Relaxed structures: Fm-3m Al(100) on P-6m2 NbN(10-12)

9 cells of Al(100) on 4 of NbN(10-12), with [01-1] along [5-4-1-3]; the film is strained by −1.2% and −1.8% in the plane and +1.8% along its normal. The learned potential PET-MAD placed the film on the substrate, for up to three pairs of terminations. DFT then relaxed up to 6 Å on each side of the interface, with the rest of the substrate held and the rest of the film rigid, and the same atoms of each slab alone.

The interface (Al54N40Nb40), relaxed in r2SCAN+rVV10:
134
Lattice="5.8961 5.8588 0 -5.8961 5.8588 0 0 0 38.4" pbc="T T F"
N -2.947 4.335 7.105
N 0.001 4.334 7.105
N 2.949 4.335 7.105
N 0.001 10.193 7.105
Nb -1.47 3.319 7.836
Nb 1.478 3.319 7.836
Nb -1.47 9.177 7.836
Nb 1.478 9.177 7.836
N -4.42 7.091 8.33
N -1.472 7.091 8.33
N 1.476 7.091 8.33
N 4.424 7.091 8.33
Nb -2.944 5.672 8.933
Nb 0.004 5.672 8.933
Nb 2.952 5.672 8.933
Nb 0.004 11.531 8.933
N -2.945 3.436 9.561
N 0.003 3.436 9.561
N 2.951 3.436 9.561
N 0.003 9.295 9.561
Nb -1.472 1.98 10.33
Nb 1.476 1.98 10.33
Nb -1.472 7.838 10.33
Nb 1.476 7.838 10.33
N -4.421 5.666 10.69
N -1.473 5.666 10.69
N 1.475 5.666 10.69
N 4.423 5.666 10.69
Nb -2.947 4.237 11.544
Nb 0.001 4.237 11.544
Nb 2.949 4.237 11.544
Nb 0.001 10.096 11.544
N 0 2.031 12
N -2.948 7.89 12
N 0 7.89 12
N 2.948 7.89 12
Nb -4.422 6.451 12.808
Nb -1.474 6.451 12.808
Nb 1.474 6.451 12.808
Nb 4.422 6.451 12.808
N -1.474 4.263 13.226
N 1.474 4.263 13.226
N -1.474 10.122 13.226
N 1.474 10.122 13.226
Nb -0.004 2.828 14.04
Nb -2.944 8.687 14.04
Nb 0.006 8.682 14.059
Nb 2.942 8.682 14.059
N -0.003 0.62 14.469
N -2.945 6.479 14.469
N 0.003 6.486 14.488
N 2.945 6.486 14.488
Nb -4.422 5.034 15.336
Nb -1.476 5.035 15.326
Nb 1.474 5.034 15.32
Nb 4.423 5.035 15.326
N -1.492 2.874 15.712
N 1.474 2.871 15.685
N -1.456 8.733 15.712
N 1.474 8.739 15.752
Nb -0.021 1.426 16.496
Nb -2.928 7.284 16.496
Nb 0.02 7.284 16.562
Nb 2.928 7.283 16.562
N -2.951 5.112 17.02
N -0.003 5.057 16.977
N 2.95 5.057 16.977
N 0.002 10.971 17.02
Nb 1.474 3.575 17.83
Nb -1.508 3.624 17.878
Nb -1.441 9.482 17.878
N 1.474 1.48 17.975
N -1.432 7.343 18.046
N 4.379 7.343 18.046
Nb 1.474 9.568 17.959
N 1.474 7.317 18.218
Nb -0.016 0.405 19.046
Nb -0.052 5.825 19.033
Nb 2.998 5.825 19.032
Nb -2.933 6.265 19.047
Al 1.474 7.828 20.187
Al -0.012 3.239 20.441
Al 2.959 3.239 20.442
Al -2.72 4.091 20.601
Al -0.23 9.949 20.601
Al -1.091 7.113 21.167
Al 4.038 7.112 21.166
Al 1.473 5.336 21.269
Al -4.425 6.788 21.311
Al 1.471 3.112 23.023
Al -2.358 3.04 23.146
Al -4.427 4.802 23.084
Al -0.53 5.039 23.104
Al 3.469 5.041 23.108
Al -0.601 8.901 23.146
Al -0.394 1.06 23.334
Al -2.562 6.918 23.333
Al 1.468 7.059 23.251
Al -0.49 3.061 25.197
Al -2.465 4.975 25.221
Al 1.469 4.986 25.197
Al -0.495 6.937 25.245
Al 3.433 6.937 25.245
Al -2.468 8.92 25.197
Al 1.469 8.911 25.206
Al -0.493 10.834 25.222
Al -4.427 6.945 25.292
Al -0.496 1.086 27.193
Al -2.462 3.039 27.193
Al 1.469 3.039 27.193
Al -4.427 4.992 27.193
Al -0.496 4.992 27.193
Al 3.434 4.992 27.193
Al -2.462 6.945 27.193
Al 1.469 6.945 27.193
Al -0.496 8.898 27.193
Al -0.497 3.038 29.232
Al -2.462 4.992 29.232
Al 1.468 4.992 29.232
Al -4.428 6.944 29.232
Al -0.497 6.944 29.232
Al 3.434 6.944 29.232
Al -2.462 8.897 29.232
Al 1.469 8.897 29.232
Al -0.497 10.85 29.232
Al -0.495 1.084 31.283
Al -2.461 3.037 31.283
Al 1.47 3.037 31.283
Al -4.426 4.99 31.283
Al -0.495 4.99 31.283
Al 3.436 4.99 31.283
Al -2.46 6.943 31.283
Al 1.47 6.943 31.283
Al -0.495 8.896 31.283

The strained slab of Fm-3m Al(100) alone (Al54), relaxed in r2SCAN+rVV10:
54
Lattice="5.8961 5.8588 0 -5.8961 5.8588 0 0 0 24" pbc="T T F"
Al -0.497 3.024 7.098
Al -2.462 4.977 7.098
Al 1.469 4.977 7.098
Al -4.427 6.93 7.098
Al -0.496 6.93 7.098
Al 3.434 6.93 7.098
Al -2.462 8.883 7.098
Al 1.469 8.883 7.098
Al -0.496 10.836 7.098
Al -0.497 1.071 9.081
Al -2.462 3.024 9.081
Al 1.469 3.024 9.081
Al -4.427 4.977 9.081
Al -0.497 4.977 9.081
Al 3.434 4.977 9.081
Al -2.462 6.93 9.081
Al 1.469 6.93 9.081
Al -0.497 8.883 9.081
Al -0.497 3.024 11.004
Al -2.462 4.977 11.004
Al 1.469 4.977 11.004
Al -4.427 6.93 11.004
Al -0.497 6.93 11.004
Al 3.434 6.93 11.004
Al -2.462 8.883 11.004
Al 1.469 8.883 11.004
Al -0.497 10.836 11.004
Al -0.497 1.071 13.018
Al -2.462 3.024 13.018
Al 1.468 3.024 13.018
Al -4.428 4.977 13.018
Al -0.497 4.977 13.018
Al 3.434 4.977 13.018
Al -2.463 6.93 13.018
Al 1.468 6.93 13.018
Al -0.497 8.883 13.018
Al -0.498 3.024 15.057
Al -2.463 4.977 15.057
Al 1.468 4.977 15.057
Al -4.428 6.929 15.057
Al -0.498 6.929 15.057
Al 3.433 6.929 15.057
Al -2.463 8.883 15.057
Al 1.468 8.883 15.057
Al -0.498 10.835 15.057
Al -0.496 1.069 17.108
Al -2.461 3.022 17.108
Al 1.469 3.022 17.108
Al -4.427 4.975 17.108
Al -0.496 4.975 17.108
Al 3.435 4.975 17.108
Al -2.461 6.928 17.108
Al 1.469 6.928 17.108
Al -0.496 8.881 17.108

The interface (Al54N40Nb40), relaxed in r2SCAN+rVV10:
134
Lattice="5.8961 5.8588 0 -5.8961 5.8588 0 0 0 38.4" pbc="T T F"
Nb -1.474 3.188 7.444
Nb 1.475 3.188 7.444
Nb -1.474 9.047 7.444
Nb 1.475 9.047 7.444
N -4.414 7.061 7.905
N -1.466 7.061 7.905
N 1.482 7.061 7.905
N 4.431 7.061 7.905
Nb -2.942 5.653 8.551
Nb 0.006 5.653 8.551
Nb 2.954 5.653 8.551
Nb 0.006 11.512 8.551
N -2.947 3.451 9.081
N 0.001 3.451 9.081
N 2.95 3.451 9.081
N 0.002 9.31 9.081
Nb -1.471 1.998 9.901
Nb 1.477 1.998 9.901
Nb -1.471 7.857 9.901
Nb 1.477 7.857 9.901
N -4.42 5.657 10.292
N -1.472 5.657 10.292
N 1.476 5.657 10.292
N 4.424 5.657 10.292
Nb -2.946 4.234 11.125
Nb 0.002 4.234 11.125
Nb 2.95 4.234 11.125
Nb 0.002 10.093 11.125
N 0.001 2.033 11.575
N -2.947 7.892 11.575
N 0.001 7.892 11.575
N 2.949 7.892 11.575
Nb -4.42 6.442 12.395
Nb -1.472 6.442 12.395
Nb 1.476 6.442 12.395
Nb 4.424 6.442 12.395
N -1.474 4.263 12.813
N 1.474 4.263 12.813
N -1.474 10.122 12.813
N 1.474 10.122 12.813
Nb 0 2.817 13.648
Nb -2.948 8.676 13.648
Nb 0 8.676 13.648
Nb 2.948 8.676 13.648
N -0.003 0.629 14.062
N -2.944 6.487 14.062
N 0 6.485 14.065
N 2.95 6.484 14.065
Nb -4.422 5.04 14.894
Nb -1.472 5.031 14.909
Nb 1.474 5.032 14.908
Nb 4.421 5.031 14.909
N -1.477 2.868 15.32
N 1.474 2.866 15.306
N -1.47 8.727 15.32
N 1.474 8.733 15.304
Nb -0.003 1.41 16.14
Nb -2.944 7.269 16.14
Nb 0 7.282 16.144
Nb 2.949 7.282 16.144
N -2.939 5.091 16.571
N 0.004 5.068 16.564
N 2.945 5.068 16.564
N -0.008 10.95 16.571
Nb 1.474 9.573 17.412
Nb -1.481 3.626 17.49
Nb 1.474 3.604 17.451
Nb -1.467 9.485 17.49
N -4.421 7.293 17.69
N -1.474 7.3 17.692
N 4.423 7.3 17.692
N 1.474 7.37 17.789
Nb -0.021 5.891 18.572
Nb 2.97 5.891 18.573
Nb -0.014 0.107 18.653
Nb -2.933 5.966 18.654
N -3.015 3.772 19.038
N 0.068 9.63 19.038
N 0.049 3.79 19.078
N 2.899 3.79 19.078
Al 1.473 8.21 19.674
Al -0.316 2.497 20.417
Al 1.474 4.517 20.383
Al -2.633 8.357 20.418
Al -2.496 4.299 20.793
Al -0.455 10.16 20.791
Al -4.423 6.366 20.948
Al -0.724 6.522 21.011
Al 3.666 6.525 21.012
Al 1.473 2.587 22.637
Al -0.472 4.447 22.724
Al 3.417 4.449 22.724
Al -2.418 2.51 22.832
Al 1.471 6.447 22.762
Al -0.534 8.369 22.829
Al 1.472 10.19 22.787
Al -0.422 0.54 22.913
Al -2.529 6.398 22.914
Al 1.472 4.444 24.748
Al -0.472 2.509 24.772
Al -2.447 4.436 24.796
Al -4.424 6.398 24.824
Al -0.482 6.39 24.812
Al 3.426 6.39 24.812
Al 1.472 8.343 24.781
Al -2.479 8.368 24.772
Al -0.505 10.294 24.795
Al -0.493 0.536 26.767
Al -2.458 2.489 26.767
Al 1.472 2.489 26.767
Al -4.424 4.441 26.767
Al -0.493 4.441 26.767
Al 3.438 4.441 26.767
Al -2.458 6.394 26.767
Al 1.472 6.394 26.767
Al -0.493 8.347 26.767
Al -0.494 2.488 28.805
Al -2.459 4.441 28.805
Al 1.472 4.441 28.805
Al -4.424 6.394 28.805
Al -0.494 6.394 28.805
Al 3.437 6.394 28.805
Al -2.459 8.347 28.805
Al 1.472 8.347 28.805
Al -0.494 10.3 28.805
Al -0.492 0.534 30.857
Al -2.457 2.487 30.857
Al 1.473 2.487 30.857
Al -4.423 4.44 30.857
Al -0.492 4.44 30.857
Al 3.439 4.44 30.857
Al -2.457 6.393 30.857
Al 1.473 6.393 30.857
Al -0.492 8.345 30.857
